Relaxed crystal structures

In17Sn12 (I-43m), relaxed in r2SCAN:
{"group": "I-43m", "cell": {"a": 11.696}, "sites": [["In", "2a", 0, 0, 0], ["In", "8c", 0.1604, 0.1604, 0.1604], ["In", "24g", 0.139, 0.139, 0.4414], ["Sn", "24g", 0.0964, 0.0964, 0.7035]]}

SrIn2Sn2 (P-3m1), relaxed in r2SCAN:
{"group": "P-3m1", "cell": {"a": 4.793, "c": 7.967}, "sites": [["Sr", "1a", 0, 0, 0], ["In", "2d", "1/3", "2/3", 0.3625], ["Sn", "2d", "1/3", "2/3", 0.7487]]}

YIn2Sn (P4/mmm), relaxed in r2SCAN:
{"group": "P4/mmm", "cell": {"a": 4.556, "c": 4.833}, "sites": [["Y", "1a", 0, 0, 0], ["In", "2e", 0, 0.5, 0.5], ["Sn", "1c", 0.5, 0.5, 0]]}

La2In3Sn3 (Pmmm), relaxed in r2SCAN:
{"group": "Pmmm", "cell": {"a": 4.789, "b": 4.863, "c": 9.406}, "sites": [["La", "2q", 0, 0, 0.2529], ["In", "1e", 0, 0.5, 0], ["In", "2t", 0.5, 0.5, 0.2459], ["Sn", "1b", 0.5, 0, 0], ["Sn", "1d", 0.5, 0, 0.5], ["Sn", "1g", 0, 0.5, 0.5]]}

ScInSn (I41/amd), relaxed in r2SCAN:
{"group": "I4_1/amd", "origin": 1, "cell": {"a": 4.365, "c": 28.919}, "sites": [["Sc", "8e", 0, 0, 0.0766], ["In", "8e", 0, 0, 0.2517], ["Sn", "8e", 0, 0, 0.4129]]}

ScIn2Sn (P4/mmm), relaxed in r2SCAN:
{"group": "P4/mmm", "cell": {"a": 4.402, "c": 4.802}, "sites": [["Sc", "1a", 0, 0, 0], ["In", "2e", 0, 0.5, 0.5], ["Sn", "1c", 0.5, 0.5, 0]]}
